Relaxed point defects in CdAl2SnAs4 (I-4)

Each is one defect in a periodic cell, named by the atoms that it adds and removes. Nearby atoms may have rearranged, and its site needn't be the most stable one. Unless it was free, the lattice is the bulk crystal's, which may come from another functional.

One Cd vacancy (Al16As32Cd7Sn8), relaxed in r2SCAN+rVV10:
63
Lattice="-11.7192 0 0 0 -11.7192 0 17.5789 17.5789 11.6879" pbc="T T T"
Al -8.865 -8.85 0.025
Al -2.854 -2.87 0.025
Cd -5.86 0 0.01
As -1.292 -1.41 1.263
As 1.292 1.41 1.263
As -7.357 -7.486 1.44
As -1.465 -7.477 1.439
As -4.362 -4.233 1.44
As 1.465 -4.242 1.439
As -7.348 -1.599 1.455
As -4.371 1.599 1.455
Al -0.041 -2.863 2.844
Al 0.041 2.863 2.844
Sn -2.917 -5.863 2.914
Sn 2.917 -5.856 2.914
Al -5.859 -2.92 2.915
Sn -2.868 -0.048 2.859
Sn 2.868 0.048 2.859
Al -5.86 2.92 2.915
As -1.312 -4.375 4.371
As 4.536 -4.402 4.387
As -4.517 -1.454 4.381
As 1.322 -1.459 4.372
As -1.322 1.459 4.372
As 4.517 1.454 4.381
As -4.536 4.402 4.387
As 1.312 4.375 4.371
Cd 2.92 -2.924 5.836
Al 0 0 5.83
Al 5.86 0 5.841
Cd -2.92 2.924 5.836
Cd 2.936 2.94 5.847
Al 0 5.86 5.842
Cd 8.783 8.78 5.847
Al 5.86 5.86 5.855
As 1.458 1.325 7.297
As 7.313 1.343 7.302
As 4.4 4.538 7.313
As 10.234 4.549 7.312
As 1.485 7.171 7.312
As 7.319 7.181 7.313
As 4.406 10.376 7.302
As 10.261 10.395 7.297
Sn 11.721 2.943 8.769
Sn 5.908 2.991 8.824
Al 8.723 5.819 8.841
Al 2.996 5.9 8.841
Sn 5.812 8.729 8.824
Sn 11.717 8.777 8.769
Al 2.94 11.719 8.767
Al 8.779 11.719 8.767
As 13.336 4.394 10.245
As 10.103 7.326 10.245
As 7.458 10.231 10.228
As 13.347 10.222 10.244
As 4.261 13.207 10.228
As 10.091 13.217 10.244
As 7.268 4.568 10.42
As 4.451 7.151 10.42
Al 14.71 8.713 11.658
Cd 5.86 11.719 11.675
Cd 11.719 11.719 11.685
Al 8.728 14.725 11.658
